Relaxed structures: Pm-3m TmTl(110) on Pm-3m Ca3PN(110)

3 cells of TmTl(110) on 2 of Ca3PN(110), with [1-11] along [1-10]; the film is strained by +3.5% and +3.5% in the plane and −3.4% along its normal. The learned potential PET-MAD placed the film on the substrate, for up to three pairs of terminations. DFT then relaxed up to 6 Å on each side of the interface, with the rest of the substrate held and the rest of the film rigid, and the same atoms of each slab alone.

The interface (42 Ca, 14 N, 14 P, 15 Tl and 15 Tm atoms), relaxed in r2SCAN+rVV10:
100
Lattice="0 6.6432 0 -9.3948 0 0 0 0 50.4" pbc="T T F"
Ca -7.052 5.434 7.681
Ca -2.354 5.434 7.681
Ca -4.7 3.083 8.716
Ca -0.003 3.083 8.716
N -7.05 3.471 8.742
N -2.353 3.471 8.742
P -4.705 6.525 9.027
P -0.007 6.525 9.027
Ca -7.047 1.42 10.204
Ca -2.349 1.42 10.204
Ca -7.047 4.696 10.708
Ca -2.349 4.696 10.708
Ca -4.698 0.044 12.108
Ca 0 0.044 12.108
N -7.048 6.624 12.097
N -2.351 6.624 12.097
P -4.704 3.273 12.171
P -0.007 3.273 12.171
Ca -7.046 1.661 13.752
Ca -2.349 1.661 13.752
Ca -7.046 4.982 13.752
Ca -2.349 4.982 13.752
P -4.697 0 15.412
P 0 0 15.412
N -7.046 3.322 15.412
Ca -4.697 3.322 15.412
N -2.349 3.322 15.412
Ca 0 3.322 15.412
Ca -7.046 1.661 17.073
Ca -2.349 1.661 17.073
Ca -7.046 4.982 17.073
Ca -2.349 4.982 17.073
N -7.046 0 18.734
Ca -4.697 0 18.734
N -2.349 0 18.734
Ca 0 0 18.734
P -4.697 3.322 18.734
P 0 3.322 18.734
Ca -7.046 1.661 20.395
Ca -2.349 1.661 20.395
Ca -7.046 4.982 20.395
Ca -2.349 4.982 20.395
P -4.697 0 22.056
P 0 0 22.056
N -7.046 3.322 22.056
Ca -4.697 3.322 22.056
N -2.349 3.322 22.056
Ca 0 3.322 22.056
Ca -7.046 1.661 23.716
Ca -2.349 1.661 23.716
Ca -7.046 4.982 23.716
Ca -2.349 4.982 23.716
P -0.089 3.273 25.189
Ca 0 0.23 25.325
P -4.628 3.288 25.446
Ca -4.706 6.492 25.443
N -7.035 6.615 25.381
N -2.361 6.602 25.453
Ca -7.407 4.672 26.733
Ca -2.095 4.734 26.84
Ca -2.481 1.48 27.24
Ca -6.902 1.378 27.32
P -9.347 6.584 28.236
N -7.14 3.413 28.57
Ca -4.82 3.453 28.741
P -4.673 6.626 28.796
Ca -9.31 2.782 28.977
N -2.305 3.394 29.081
Ca -2.018 5.701 29.808
Ca -7.336 5.213 29.909
Tm -2.485 2.868 31.141
Tm -4.952 0.158 31.568
Tl -5.414 3.274 32.026
Tl -9.243 4.465 32.259
Tm -8.436 1.352 32.436
Tl -2.087 0.231 32.572
Tm -6.953 4.023 34.548
Tl -3.819 4.936 34.511
Tm -3.823 1.697 34.742
Tl -6.725 0.524 34.758
Tl -0.679 2.68 34.779
Tm -0.613 5.925 34.927
Tl -2.201 0.445 37.306
Tm -8.464 1.552 37.306
Tl -5.333 2.659 37.306
Tm -2.201 3.766 37.306
Tl -8.464 4.873 37.306
Tm -5.333 5.981 37.306
Tl -6.896 0.455 39.896
Tm -3.766 1.555 39.906
Tl -0.633 2.669 39.896
Tm -6.897 3.769 39.906
Tl -3.765 4.883 39.896
Tm -0.634 5.984 39.906
Tm -8.468 1.558 42.501
Tm -2.205 3.772 42.501
Tm -5.336 5.987 42.501
Tl -2.203 0.447 42.634
Tl -5.335 2.661 42.634
Tl -8.466 4.875 42.634

The strained slab of Pm-3m TmTl(110) alone (15 Tl and 15 Tm atoms), relaxed in r2SCAN+rVV10:
30
Lattice="0 6.6432 0 -9.3948 0 0 0 0 24" pbc="T T F"
Tl -2.078 0.618 6.715
Tl -5.215 2.837 6.714
Tl -8.343 5.054 6.716
Tm -8.367 1.686 6.879
Tm -2.11 3.891 6.881
Tm -5.236 6.114 6.875
Tl -6.912 0.441 9.434
Tm -3.773 1.565 9.438
Tl -0.648 2.655 9.436
Tm -6.904 3.778 9.437
Tl -3.781 4.873 9.435
Tm -0.642 5.991 9.437
Tl -2.208 0.447 11.987
Tm -8.471 1.554 11.987
Tl -5.34 2.661 11.987
Tm -2.208 3.768 11.987
Tl -8.471 4.875 11.987
Tm -5.34 5.983 11.987
Tl -6.903 0.457 14.576
Tm -3.773 1.557 14.587
Tl -0.64 2.671 14.576
Tm -6.905 3.771 14.587
Tl -3.772 4.885 14.576
Tm -0.641 5.985 14.587
Tm -8.475 1.56 17.181
Tm -2.212 3.774 17.181
Tm -5.343 5.988 17.181
Tl -2.21 0.448 17.314
Tl -5.342 2.663 17.314
Tl -8.473 4.877 17.314
